Relaxed point defects in SrLaSbSe4 (Pnma)

Each is one defect in a periodic cell, named by the atoms that it adds and removes. Nearby atoms may have rearranged, and its site needn't be the most stable one. Unless it was free, the lattice is the bulk crystal's, which may come from another functional.

One Se vacancy (La12Sb12Se47Sr12, charge +2), relaxed in r2SCAN+rVV10:
83
Lattice="12.0948 0 0 0 12.778 0 0 0 15.2621" pbc="T T T"
Se 1.976 3.224 0.143
Se 2.012 7.455 0.125
Se 1.975 11.684 0.145
La 7.513 1.058 1.339
Se 5.36 7.453 1.435
Se 5.385 3.119 1.52
La 7.426 5.32 1.482
La 7.424 9.587 1.482
Se 5.382 11.786 1.524
Sb 11.295 7.457 1.644
Sb 11.303 3.202 1.683
Sb 11.302 11.712 1.684
Sr 3.067 1.067 2.174
Sr 3.186 5.333 2.266
Sr 3.184 9.574 2.262
Se 8.919 3.152 3.035
Se 8.981 7.454 3.002
Se 8.922 11.752 3.038
Se 0.1 1.066 3.237
Se 0.126 5.319 3.188
Se 0.124 9.593 3.188
Se 6.207 5.403 4.473
Se 6.208 9.509 4.477
Se 2.949 3.167 4.564
Se 2.986 7.459 4.639
Se 2.953 11.742 4.558
Sr 9.433 1.064 5.319
Sr 9.289 5.323 5.338
Sr 9.289 9.582 5.34
Sb 5.367 7.453 5.915
Sb 5.197 3.306 6.033
Sb 5.198 11.604 6.024
La 1.389 5.312 6.086
La 1.387 9.608 6.087
La 1.44 1.063 6.166
Se 11.445 3.194 6.216
Se 11.45 7.457 6.172
Se 11.442 11.72 6.214
Se 8.067 3.182 7.482
Se 8.12 7.451 7.493
Se 8.075 11.726 7.484
Se 4.073 1.074 7.737
Se 4.069 4.99 7.665
Se 4.061 9.929 7.663
Se 0.743 5.323 9.007
Se 0.74 9.581 9.01
Se 0.679 1.067 9.054
La 10.707 3.198 9.11
La 10.719 7.45 9.07
La 10.707 11.712 9.107
Sb 6.834 1.064 9.302
Sb 6.858 5.314 9.317
Sb 6.856 9.59 9.32
Sr 2.819 3.151 9.981
Sr 2.815 11.764 9.982
Sr 2.643 7.457 10.167
Se 9.166 1.066 10.632
Se 9.161 5.352 10.648
Se 9.162 9.557 10.645
Se 5.777 7.452 10.745
Se 5.908 3.207 10.841
Se 5.905 11.698 10.842
Se 11.961 7.454 12.046
Se 11.945 3.198 12.053
Se 11.944 11.706 12.052
Se 3.114 1.067 12.303
Se 3.096 5.295 12.302
Se 3.095 9.619 12.304
Sr 8.87 3.204 12.94
Sr 8.869 11.708 12.94
Sr 8.901 7.456 13.004
Sb 0.734 1.06 13.566
Sb 0.753 5.317 13.622
Sb 0.752 9.586 13.624
Se 6.722 1.069 13.778
La 4.656 3.195 13.834
Se 6.717 5.326 13.846
La 4.655 7.456 13.801
Se 6.714 9.588 13.845
La 4.656 11.72 13.84
Se 10.091 1.066 15.078
Se 10.054 5.313 15.153
Se 10.052 9.594 15.153

One Se vacancy (La12Sb12Se47Sr12, charge -2), loosely relaxed in r2SCAN+rVV10:
83
Lattice="12.0948 0 0 0 12.778 0 0 0 15.2621" pbc="T T T"
Se 2.019 3.214 0.149
Se 2.045 11.713 0.131
Se 2.027 7.459 0.155
La 7.447 1.061 1.441
Se 5.354 7.451 1.427
Se 5.371 11.761 1.423
Se 5.359 3.144 1.46
La 7.411 5.32 1.525
La 7.424 9.584 1.517
Sb 11.288 3.206 1.685
Sb 11.307 7.464 1.671
Sb 11.3 11.714 1.68
Sr 3.134 1.062 2.296
Sr 3.227 5.304 2.345
Sr 3.234 9.608 2.332
Se 9.002 7.447 3.026
Se 8.954 11.75 3.041
Se 8.942 3.164 3.054
Se 0.108 1.06 3.204
Se 0.141 5.313 3.206
Se 0.146 9.6 3.205
Se 6.246 5.32 4.442
Se 6.264 9.534 4.411
Se 3.016 3.181 4.629
Se 2.95 7.464 4.623
Se 3.05 11.742 4.603
Sr 9.295 9.588 5.349
Sr 9.295 1.059 5.364
Sr 9.288 5.32 5.37
Sb 5.67 11.899 5.534
Sb 5.53 2.989 5.723
Sb 5.294 7.4 5.996
La 1.504 1.061 6.167
Se 11.477 3.19 6.205
La 1.46 5.33 6.203
Se 11.469 7.472 6.216
La 1.505 9.612 6.208
Se 11.471 11.717 6.209
Se 8.121 3.126 7.493
Se 8.067 7.458 7.465
Se 8.079 11.737 7.484
Se 4.048 1.078 7.776
Se 3.962 5.474 7.886
Se 4.018 9.514 7.918
Se 0.679 1.059 9.08
La 10.7 3.18 9.107
Se 0.632 5.321 9.091
La 10.672 7.458 9.107
Se 0.642 9.597 9.081
La 10.687 11.719 9.112
Sb 6.758 1.058 9.214
Sb 6.69 9.606 9.24
Sb 6.708 5.314 9.269
Sr 2.871 3.208 9.845
Sr 2.796 7.473 9.937
Sr 2.872 11.717 9.861
Se 9.115 1.066 10.634
Se 9.105 5.318 10.614
Se 9.111 9.589 10.616
Se 5.874 3.202 10.826
Se 5.904 7.431 10.845
Se 5.887 11.717 10.833
Se 11.902 3.195 12.102
Se 11.903 7.458 12.104
Se 11.906 11.711 12.097
Se 3.072 1.08 12.248
Se 3.064 5.317 12.272
Se 3.067 9.592 12.272
Sr 8.831 3.207 12.937
Sr 8.813 7.459 12.928
Sr 8.83 11.702 12.928
Sb 0.745 1.055 13.594
Sb 0.747 5.321 13.623
Sb 0.749 9.578 13.628
Se 6.692 1.071 13.82
La 4.618 3.201 13.801
La 4.618 7.455 13.793
La 4.619 11.719 13.78
Se 6.684 5.32 13.871
Se 6.678 9.589 13.859
Se 10.021 1.067 15.106
Se 10.014 9.561 15.134
Se 10.013 5.328 15.152

One Se vacancy (La12Sb12Se47Sr12, charge +1, atomic moments summing to 0.4 μB), relaxed in r2SCAN+rVV10:
83
Lattice="12.0948 0 0 0 12.778 0 0 0 15.2621" pbc="T T T"
Se 1.994 3.221 0.139
Se 2.015 7.457 0.127
Se 1.995 11.69 0.14
La 7.493 1.057 1.356
Se 5.354 7.454 1.438
Se 5.379 3.124 1.499
La 7.417 5.322 1.501
La 7.415 9.586 1.499
Se 5.376 11.78 1.505
Sb 11.301 3.204 1.683
Sb 11.299 7.459 1.652
Sb 11.301 11.711 1.683
Sr 3.089 1.066 2.211
Sr 3.201 5.321 2.289
Sr 3.198 9.585 2.287
Se 8.93 3.155 3.033
Se 8.987 7.454 3.012
Se 8.934 11.749 3.036
Se 0.101 1.065 3.228
Se 0.132 5.315 3.194
Se 0.131 9.597 3.196
Se 6.21 5.36 4.467
Se 6.212 9.553 4.469
Se 2.957 3.167 4.588
Se 2.969 7.457 4.623
Se 2.962 11.741 4.583
Sr 9.37 1.064 5.342
Sr 9.276 5.324 5.346
Sr 9.277 9.581 5.348
Sb 5.333 7.453 5.925
Sb 5.269 3.179 5.982
Sb 5.269 11.728 5.974
La 1.408 5.317 6.123
La 1.407 9.602 6.125
La 1.433 1.061 6.154
Se 11.436 3.192 6.217
Se 11.448 7.457 6.188
Se 11.434 11.72 6.214
Se 8.061 3.177 7.497
Se 8.104 7.451 7.495
Se 8.075 11.739 7.498
Se 4.088 1.071 7.722
Se 4.074 5.109 7.679
Se 4.064 9.8 7.678
Se 0.709 5.323 9.035
Se 0.702 9.582 9.038
Se 0.693 1.067 9.05
La 10.708 3.197 9.115
La 10.706 7.451 9.085
La 10.707 11.714 9.112
Sb 6.835 1.062 9.299
Sb 6.827 5.316 9.302
Sb 6.824 9.587 9.307
Sr 2.841 3.181 9.94
Sr 2.835 11.733 9.94
Sr 2.741 7.459 10.029
Se 9.163 1.067 10.64
Se 9.15 5.342 10.642
Se 9.149 9.568 10.641
Se 5.903 3.208 10.839
Se 5.832 7.456 10.788
Se 5.898 11.697 10.84
Se 11.935 3.198 12.064
Se 11.952 7.453 12.051
Se 11.934 11.709 12.062
Se 3.104 1.068 12.277
Se 3.091 5.312 12.277
Se 3.091 9.603 12.28
Sr 8.864 3.208 12.945
Sr 8.863 11.705 12.946
Sr 8.88 7.457 12.989
Sb 0.741 1.06 13.569
Sb 0.757 5.326 13.614
Sb 0.757 9.576 13.614
Se 6.714 1.07 13.781
La 4.647 3.2 13.82
La 4.648 7.455 13.799
La 4.648 11.719 13.824
Se 6.712 5.324 13.856
Se 6.706 9.59 13.855
Se 10.074 1.066 15.085
Se 10.046 5.321 15.155
Se 10.043 9.585 15.154

One Se vacancy (La12Sb12Se47Sr12, charge -1, atomic moments summing to 0.5 μB), relaxed in r2SCAN+rVV10:
83
Lattice="12.0948 0 0 0 12.778 0 0 0 15.2621" pbc="T T T"
Se 2.01 3.213 0.143
Se 2.022 7.459 0.146
Se 2.017 11.705 0.139
La 7.464 1.059 1.398
Se 5.347 7.454 1.443
Se 5.368 3.13 1.461
La 7.407 5.323 1.529
La 7.407 9.588 1.521
Se 5.365 11.778 1.462
Sb 11.291 3.208 1.68
Sb 11.305 7.46 1.664
Sb 11.299 11.721 1.685
Sr 3.115 1.065 2.274
Sr 3.221 5.301 2.331
Sr 3.223 9.604 2.328
Se 8.945 3.157 3.037
Se 8.996 7.456 3.026
Se 8.954 11.749 3.034
Se 0.105 1.064 3.215
Se 0.138 5.312 3.203
Se 0.137 9.602 3.203
Se 6.241 9.592 4.441
Se 6.232 5.317 4.452
Se 3.005 3.169 4.615
Se 2.954 7.457 4.62
Se 3.018 11.738 4.61
Sr 9.334 1.063 5.357
Sr 9.277 5.32 5.356
Sr 9.284 9.585 5.351
Sb 5.492 2.961 5.732
Sb 5.529 11.918 5.692
Sb 5.27 7.425 6.026
La 1.485 1.064 6.158
Se 11.465 3.191 6.212
La 1.454 5.323 6.184
Se 11.459 7.46 6.214
La 1.469 9.597 6.19
Se 11.464 11.719 6.217
Se 8.095 3.128 7.486
Se 8.073 7.453 7.48
Se 8.094 11.759 7.49
Se 4.092 1.088 7.739
Se 3.993 5.46 7.841
Se 4.008 9.483 7.865
Se 0.704 1.064 9.064
La 10.702 3.18 9.113
Se 0.651 5.311 9.078
La 10.685 7.452 9.108
Se 0.649 9.593 9.077
La 10.702 11.724 9.118
Sb 6.801 1.065 9.248
Sb 6.733 9.592 9.245
Sb 6.747 5.328 9.267
Sr 2.883 3.212 9.856
Sr 2.812 7.462 9.929
Sr 2.883 11.703 9.858
Se 9.139 1.066 10.642
Se 9.116 5.321 10.618
Se 9.119 9.587 10.614
Se 5.889 3.211 10.825
Se 5.912 7.449 10.842
Se 5.89 11.696 10.828
Se 11.908 3.198 12.091
Se 11.901 7.451 12.091
Se 11.908 11.71 12.092
Se 3.075 1.069 12.238
Se 3.068 5.318 12.27
Se 3.07 9.597 12.272
Sr 8.842 3.211 12.937
Sr 8.821 7.46 12.943
Sr 8.835 11.7 12.932
Sb 0.743 1.059 13.579
Sb 0.748 5.324 13.617
Sb 0.746 9.568 13.617
Se 6.698 1.072 13.795
La 4.616 3.195 13.798
La 4.621 7.456 13.8
La 4.621 11.725 13.797
Se 6.689 5.318 13.873
Se 6.681 9.595 13.863
Se 10.04 1.068 15.099
Se 10.019 5.323 15.162
Se 10.016 9.572 15.154

One Sr vacancy (La12Sb12Se48Sr11, charge -2), relaxed in r2SCAN+rVV10:
83
Lattice="12.0948 0 0 0 12.778 0 0 0 15.2621" pbc="T T T"
Se 1.967 3.324 0.047
Se 1.969 11.585 0.047
Se 2.009 7.452 0.105
Se 5.36 3.244 1.426
Se 5.34 7.455 1.42
La 7.421 9.577 1.449
Se 5.357 11.665 1.43
La 7.3 1.062 1.525
La 7.422 5.332 1.452
Sb 11.311 3.153 1.7
Sb 11.328 7.457 1.66
Sb 11.315 11.767 1.702
Sr 3.191 5.258 2.272
Sr 3.189 9.655 2.273
Se 8.96 3.215 3.004
Se 9 7.458 3.014
Se 8.965 11.694 3.005
Se 0.143 5.323 3.206
Se 0.141 9.6 3.207
Se 0.045 1.071 3.258
Se 6.293 1.071 4.522
Se 6.24 5.342 4.455
Se 6.241 9.584 4.458
Se 2.981 3.201 4.61
Se 2.972 7.459 4.596
Se 2.984 11.716 4.61
Sr 9.356 1.067 5.296
Sr 9.297 5.324 5.339
Sr 9.299 9.588 5.34
Sb 5.256 3.201 5.949
Sb 5.261 11.729 5.942
Sb 5.292 7.463 5.965
La 1.461 1.067 6.075
La 1.439 5.326 6.148
Se 11.457 3.208 6.209
Se 11.445 7.462 6.224
La 1.442 9.596 6.151
Se 11.455 11.711 6.21
Se 8.134 3.201 7.525
Se 8.091 7.454 7.514
Se 8.132 11.707 7.526
Se 4.023 1.077 7.76
Se 4.019 5.358 7.789
Se 4.016 9.556 7.795
Se 0.698 1.066 9.012
Se 0.682 5.31 9.046
Se 0.676 9.603 9.049
La 10.716 3.189 9.113
La 10.711 7.455 9.143
La 10.712 11.724 9.113
Sb 6.832 1.069 9.276
Sb 6.817 5.315 9.286
Sb 6.815 9.601 9.287
Sr 2.834 3.199 9.915
Sr 2.794 7.462 9.945
Sr 2.833 11.721 9.915
Se 9.136 5.313 10.645
Se 9.136 9.601 10.645
Se 9.139 1.068 10.655
Se 5.885 3.18 10.82
Se 5.882 7.454 10.807
Se 5.883 11.731 10.818
Se 11.923 7.455 11.99
Se 11.92 3.151 12.072
Se 11.919 11.761 12.07
Se 3.108 5.323 12.233
Se 3.109 9.6 12.235
Se 3.08 1.071 12.265
Sr 8.867 3.197 12.99
Sr 8.919 7.461 12.965
Sr 8.866 11.722 12.993
Sb 0.762 1.072 13.62
Sb 0.783 5.293 13.613
Sb 0.78 9.629 13.611
Se 6.698 1.073 13.841
La 4.629 3.204 13.829
Se 6.721 5.342 13.802
La 4.645 7.46 13.77
Se 6.717 9.579 13.799
La 4.63 11.725 13.833
Se 10.068 5.345 15.123
Se 10.066 9.578 15.121
Se 9.999 1.077 15.17

One La vacancy (La11Sb12Se48Sr12, charge -3), relaxed in r2SCAN+rVV10:
83
Lattice="12.0948 0 0 0 12.778 0 0 0 15.2621" pbc="T T T"
Se 2.056 3.166 0.143
Se 2.054 11.738 0.141
Se 2.079 7.452 0.17
Se 5.388 3.197 1.41
Se 5.388 7.452 1.406
Se 5.383 11.707 1.412
La 7.435 1.058 1.48
La 7.461 5.332 1.462
La 7.46 9.575 1.46
Sb 11.34 7.454 1.628
Sb 11.34 3.122 1.666
Sb 11.342 11.788 1.666
Sr 3.228 1.065 2.423
Sr 3.26 5.306 2.357
Sr 3.257 9.597 2.352
Se 8.997 3.194 2.984
Se 9.028 7.455 3.001
Se 9.001 11.71 2.987
Se 0.173 5.306 3.146
Se 0.173 9.61 3.147
Se 0.108 1.068 3.22
Se 6.242 1.065 4.424
Se 6.221 5.357 4.409
Se 6.225 9.559 4.41
Se 2.911 3.168 4.626
Se 2.92 7.456 4.642
Se 2.915 11.736 4.619
Sr 9.413 1.066 5.337
Sr 9.261 5.326 5.37
Sr 9.265 9.583 5.372
Sb 5.19 3.177 5.929
Sb 5.276 7.455 5.921
Sb 5.194 11.731 5.922
Se 11.34 3.259 6.218
La 1.354 5.212 6.151
Se 11.456 7.457 6.176
La 1.355 9.703 6.156
Se 11.338 11.656 6.218
Se 8.091 7.452 7.491
Se 8.034 3.122 7.561
Se 8.03 11.779 7.563
Se 4.282 1.073 7.848
Se 4.023 5.301 7.76
Se 4.02 9.607 7.762
Se 0.723 1.064 9.037
La 10.755 3.135 9.092
Se 0.688 5.332 9.085
La 10.704 7.453 9.074
Se 0.687 9.571 9.091
La 10.756 11.771 9.092
Sb 6.762 1.065 9.189
Sb 6.794 5.276 9.303
Sb 6.794 9.635 9.3
Sr 2.832 3.16 9.847
Sr 2.83 11.752 9.845
Sr 2.845 7.456 9.89
Se 9.154 5.321 10.619
Se 9.151 9.589 10.619
Se 9.219 1.065 10.682
Se 5.876 7.451 10.826
Se 5.871 3.23 10.854
Se 5.867 11.674 10.853
Se 11.936 3.224 12.115
Se 11.928 7.451 12.087
Se 11.935 11.681 12.116
Se 3.093 1.066 12.245
Se 3.069 5.32 12.246
Se 3.07 9.592 12.249
Sr 8.85 3.19 12.915
Sr 8.847 7.457 12.934
Sr 8.848 11.722 12.918
Sb 0.776 1.062 13.604
Sb 0.754 5.318 13.623
Sb 0.754 9.583 13.623
Se 6.701 1.07 13.83
La 4.635 3.204 13.775
Se 6.704 5.328 13.829
La 4.632 7.454 13.767
Se 6.699 9.583 13.825
La 4.638 11.714 13.778
Se 10.023 1.071 15.105
Se 10.028 5.372 15.084
Se 10.024 9.545 15.083

One Sb vacancy (La12Sb11Se48Sr12, charge -3), relaxed in r2SCAN+rVV10:
83
Lattice="12.0948 0 0 0 12.778 0 0 0 15.2621" pbc="T T T"
Se 1.991 3.283 0.216
Se 2.069 7.452 0.22
Se 1.996 11.622 0.216
Se 5.373 3.176 1.428
Se 5.37 11.728 1.432
La 7.464 1.058 1.5
La 7.452 5.301 1.48
Se 5.422 7.452 1.464
La 7.451 9.605 1.477
Sb 11.397 3.157 1.554
Sb 11.398 11.765 1.553
Sb 11.437 7.459 1.658
Sr 3.139 1.062 2.178
Sr 3.195 5.323 2.24
Sr 3.194 9.578 2.239
Se 9.021 3.195 3.006
Se 9.027 7.454 2.973
Se 9.026 11.707 3.008
Se 0.161 1.066 3.183
Se 0.148 5.338 3.202
Se 0.149 9.573 3.202
Se 6.241 1.067 4.487
Se 6.233 5.319 4.465
Se 6.234 9.593 4.466
Se 2.975 3.177 4.61
Se 2.989 7.454 4.618
Se 2.979 11.725 4.608
Sr 9.3 1.061 5.325
Sr 9.307 5.321 5.298
Sr 9.307 9.578 5.301
Sb 5.287 3.188 5.987
Sb 5.295 7.45 5.998
Sb 5.287 11.711 5.987
La 1.416 5.327 6.124
La 1.417 9.581 6.126
La 1.418 1.059 6.15
Se 11.443 3.192 6.223
Se 11.444 7.455 6.191
Se 11.441 11.714 6.22
Se 8.122 7.443 7.45
Se 8.107 3.187 7.508
Se 8.11 11.709 7.509
Se 3.997 1.071 7.772
Se 3.992 5.334 7.754
Se 3.991 9.584 7.755
Se 0.651 1.064 9.039
Se 0.686 5.341 9.012
Se 0.681 9.558 9.014
La 10.693 7.448 9.101
La 10.712 3.223 9.175
La 10.715 11.684 9.171
Sb 6.81 1.064 9.298
Sb 6.806 5.319 9.29
Sb 6.804 9.587 9.293
Sr 2.807 7.456 9.932
Sr 2.754 3.146 10.047
Sr 2.754 11.764 10.044
Se 9.1 5.344 10.643
Se 9.102 9.562 10.641
Se 9.13 1.062 10.653
Se 5.878 3.219 10.787
Se 5.861 7.451 10.819
Se 5.876 11.681 10.788
Se 11.924 3.215 12.031
Se 11.884 7.45 12.017
Se 11.923 11.685 12.029
Se 3.164 1.063 12.267
Se 3.091 5.341 12.25
Se 3.092 9.567 12.25
Sr 8.939 3.186 13.001
Sr 8.85 7.454 12.986
Sr 8.939 11.721 13.004
Sb 0.677 5.205 13.478
Sb 0.675 9.691 13.475
La 4.572 3.133 13.769
Se 6.69 5.304 13.835
La 4.618 7.454 13.839
Se 6.688 9.606 13.833
La 4.568 11.776 13.773
Se 6.756 1.066 13.855
Se 10.051 5.289 15.114
Se 10.053 9.611 15.114
Se 10.075 1.065 15.197

One Sb vacancy (La12Sb11Se48Sr12, charge -2, atomic moments summing to 0.7 μB), relaxed in r2SCAN+rVV10:
83
Lattice="12.0948 0 0 0 12.778 0 0 0 15.2621" pbc="T T T"
Se 1.978 3.32 0.201
Se 2.054 7.448 0.219
Se 1.982 11.578 0.199
Se 5.35 3.172 1.423
Se 5.35 11.732 1.422
La 7.456 1.059 1.496
Sb 11.38 3.153 1.539
La 7.441 5.292 1.481
Se 5.395 7.453 1.457
La 7.441 9.612 1.477
Sb 11.382 11.764 1.538
Sb 11.437 7.457 1.675
Sr 3.129 1.064 2.186
Sr 3.197 5.317 2.265
Sr 3.198 9.583 2.267
Se 9.021 7.451 2.95
Se 9.02 3.197 2.996
Se 9.025 11.703 2.992
Se 0.157 1.063 3.167
Se 0.141 5.352 3.202
Se 0.14 9.558 3.205
Se 6.236 1.067 4.477
Se 6.231 5.321 4.455
Se 6.225 9.596 4.451
Se 2.967 3.175 4.614
Se 2.984 7.453 4.626
Se 2.969 11.73 4.612
Sr 9.296 1.061 5.323
Sr 9.303 5.322 5.299
Sr 9.302 9.577 5.298
Sb 5.29 3.187 5.983
Sb 5.294 7.45 5.998
Sb 5.29 11.711 5.98
La 1.418 5.327 6.135
La 1.417 9.58 6.136
La 1.419 1.061 6.164
Se 11.441 3.192 6.218
Se 11.441 7.455 6.19
Se 11.439 11.715 6.217
Se 8.115 7.441 7.449
Se 8.095 3.177 7.509
Se 8.098 11.707 7.508
Se 4.016 1.077 7.777
Se 4.005 5.338 7.753
Se 4.003 9.587 7.754
Se 0.694 5.346 9.023
Se 0.687 9.556 9.024
Se 0.656 1.064 9.061
La 10.692 7.448 9.092
La 10.72 3.227 9.169
La 10.717 11.68 9.168
Sb 6.812 1.065 9.297
Sb 6.809 5.32 9.286
Sb 6.806 9.588 9.287
Sr 2.822 7.457 9.925
Sr 2.767 11.762 10.045
Sr 2.769 3.148 10.051
Se 9.146 1.063 10.646
Se 9.108 5.345 10.635
Se 9.108 9.558 10.632
Se 5.895 3.22 10.795
Se 5.872 7.447 10.826
Se 5.883 11.676 10.793
Se 11.882 7.451 12.045
Se 11.932 3.244 12.063
Se 11.93 11.665 12.066
Se 3.158 1.063 12.278
Se 3.081 5.354 12.267
Se 3.081 9.558 12.267
Sr 8.931 3.184 12.981
Sr 8.845 7.454 12.967
Sr 8.931 11.721 12.984
Sb 0.685 5.233 13.508
Sb 0.682 9.672 13.504
La 4.581 3.135 13.755
Se 6.705 5.304 13.838
La 4.638 7.453 13.82
Se 6.704 9.602 13.834
La 4.579 11.773 13.758
Se 6.761 1.067 13.854
Se 10.07 5.29 15.098
Se 10.068 9.618 15.096
Se 10.085 1.063 15.197

One interstitial Se atom (La12Sb12Se49Sr12, charge -2), relaxed in r2SCAN+rVV10:
85
Lattice="12.0948 0 0 0 12.778 0 0 0 15.2621" pbc="T T T"
Se 2.011 3.197 0.129
Se 1.714 6.969 0.088
Se 1.755 12.192 0.07
Se 5.391 3.181 1.44
La 7.486 1.061 1.47
La 7.486 5.293 1.481
Se 5.425 7.338 1.479
La 7.473 9.565 1.488
Se 5.432 11.793 1.486
Sb 11.399 7.425 1.617
Sb 11.412 11.699 1.627
Sb 11.411 3.18 1.687
Sr 3.208 1.09 2.273
Sr 3.2 5.273 2.274
Sr 3.617 9.572 2.781
Se 9.029 3.175 3.017
Se 8.986 7.446 3.034
Se 9.008 11.69 3.022
Se 0.365 9.576 3.112
Se 0.156 1.071 3.236
Se 0.15 5.285 3.242
Se 6.222 1.078 4.485
Se 6.218 5.287 4.484
Se 6.233 9.58 4.534
Se 2.965 3.181 4.636
Se 2.966 7.363 4.707
Se 2.97 11.784 4.709
Sr 9.276 1.038 5.32
Sr 9.273 5.319 5.319
Sr 9.28 9.568 5.33
Sb 5.301 3.181 5.986
Sb 5.289 7.386 6.064
La 1.378 9.574 6.144
Sb 5.297 11.749 6.058
La 1.377 1.082 6.161
Se 11.39 3.183 6.199
La 1.375 5.285 6.156
Se 11.422 7.446 6.197
Se 11.42 11.701 6.2
Se 8.052 3.178 7.482
Se 8.096 7.432 7.497
Se 8.097 11.696 7.498
Se 3.994 9.571 7.744
Se 3.974 1.068 7.784
Se 3.979 5.317 7.779
Se 0.638 1.06 9.017
Se 0.637 5.313 9.011
Se 0.644 9.575 9.023
La 10.643 3.184 9.1
La 10.693 7.442 9.128
La 10.695 11.71 9.13
Sb 6.79 1.067 9.294
Sb 6.798 5.322 9.299
Sb 6.81 9.585 9.298
Sr 2.778 7.409 9.893
Sr 2.78 11.746 9.892
Sr 2.736 3.191 9.983
Se 9.093 1.039 10.637
Se 9.1 5.333 10.64
Se 9.13 9.578 10.641
Se 5.854 3.185 10.801
Se 5.859 7.443 10.786
Se 5.859 11.703 10.787
Se 11.816 3.188 11.825
Se 3.157 9.576 11.983
Se 11.969 7.471 12.057
Se 11.966 11.677 12.061
Se 3.092 1.069 12.232
Se 3.097 5.31 12.243
Sr 8.899 3.182 12.953
Sr 8.967 7.454 13.014
Sr 8.96 11.7 13.012
Sb 0.672 1.083 13.501
Sb 0.67 5.28 13.509
Sb 1.122 9.56 13.733
Se 6.75 1.076 13.826
La 4.639 3.183 13.794
Se 6.76 5.293 13.83
La 4.684 7.474 13.754
Se 6.841 9.577 13.81
La 4.66 11.681 13.764
Se 10.097 1.045 15.121
Se 10.106 5.334 15.129
Se 3.413 9.563 15.214
Se 10.13 9.561 15.206

One interstitial Se atom (La12Sb12Se49Sr12, charge -1, atomic moments summing to 0.7 μB), relaxed in r2SCAN+rVV10:
85
Lattice="12.0948 0 0 0 12.778 0 0 0 15.2621" pbc="T T T"
Se 1.931 6.929 0.037
Se 1.987 3.188 0.067
Se 3.011 9.571 0.075
Se 1.93 12.228 0.058
Se 5.387 3.183 1.423
La 7.479 1.055 1.462
La 7.482 5.304 1.461
Se 5.431 7.385 1.485
La 7.481 9.569 1.47
Se 5.431 11.753 1.487
Sb 11.358 3.191 1.658
Sb 11.39 7.458 1.656
Sb 11.401 11.704 1.65
Sr 3.254 1.089 2.32
Sr 3.249 5.279 2.313
Sr 3.682 9.572 2.839
Se 9.015 3.182 3.013
Se 9.047 7.449 3.007
Se 9.049 11.694 3.003
Se 0.326 9.578 3.142
Se 0.173 1.066 3.211
Se 0.173 5.31 3.21
Se 6.23 1.071 4.468
Se 6.23 5.301 4.469
Se 6.289 9.577 4.547
Se 2.969 3.185 4.644
Se 2.975 7.366 4.726
Se 2.976 11.781 4.727
Sr 9.281 1.046 5.328
Sr 9.281 5.316 5.329
Sr 9.316 9.573 5.337
Sb 5.314 3.181 5.989
Sb 5.321 7.386 6.063
Sb 5.324 11.754 6.064
La 1.382 1.083 6.162
Se 11.396 3.184 6.199
La 1.381 5.286 6.16
Se 11.432 7.443 6.197
La 1.387 9.575 6.16
Se 11.432 11.708 6.2
Se 8.057 3.174 7.497
Se 8.098 7.414 7.494
Se 8.098 11.715 7.493
Se 4.009 1.073 7.773
Se 4.008 5.304 7.77
Se 4.011 9.577 7.75
Se 0.653 1.054 9.029
Se 0.651 5.31 9.026
Se 0.647 9.572 9.029
La 10.667 3.18 9.107
La 10.691 7.44 9.111
La 10.69 11.705 9.114
Sb 6.812 1.053 9.308
Sb 6.813 5.32 9.308
Sb 6.797 9.576 9.322
Sr 2.786 3.184 9.941
Sr 2.813 7.416 9.868
Sr 2.815 11.731 9.868
Se 9.121 1.043 10.648
Se 9.122 5.323 10.646
Se 9.13 9.572 10.645
Se 5.883 3.179 10.819
Se 5.873 7.45 10.818
Se 5.873 11.687 10.822
Se 11.849 3.181 11.905
Se 11.92 7.433 12.033
Se 3.09 9.573 12.009
Se 11.922 11.7 12.042
Se 3.11 1.058 12.198
Se 3.114 5.306 12.194
Sr 8.867 3.183 12.965
Sr 8.884 7.446 12.993
Sr 8.882 11.701 12.994
Sb 0.759 1.114 13.526
Sb 0.762 5.245 13.52
Sb 0.839 9.561 13.472
Se 6.705 1.044 13.835
La 4.637 3.184 13.775
Se 6.709 5.326 13.835
La 4.594 7.505 13.811
Se 6.754 9.574 13.828
La 4.589 11.642 13.816
Se 10.092 1.064 15.125
Se 10.099 5.312 15.125
Se 10.083 9.573 15.162
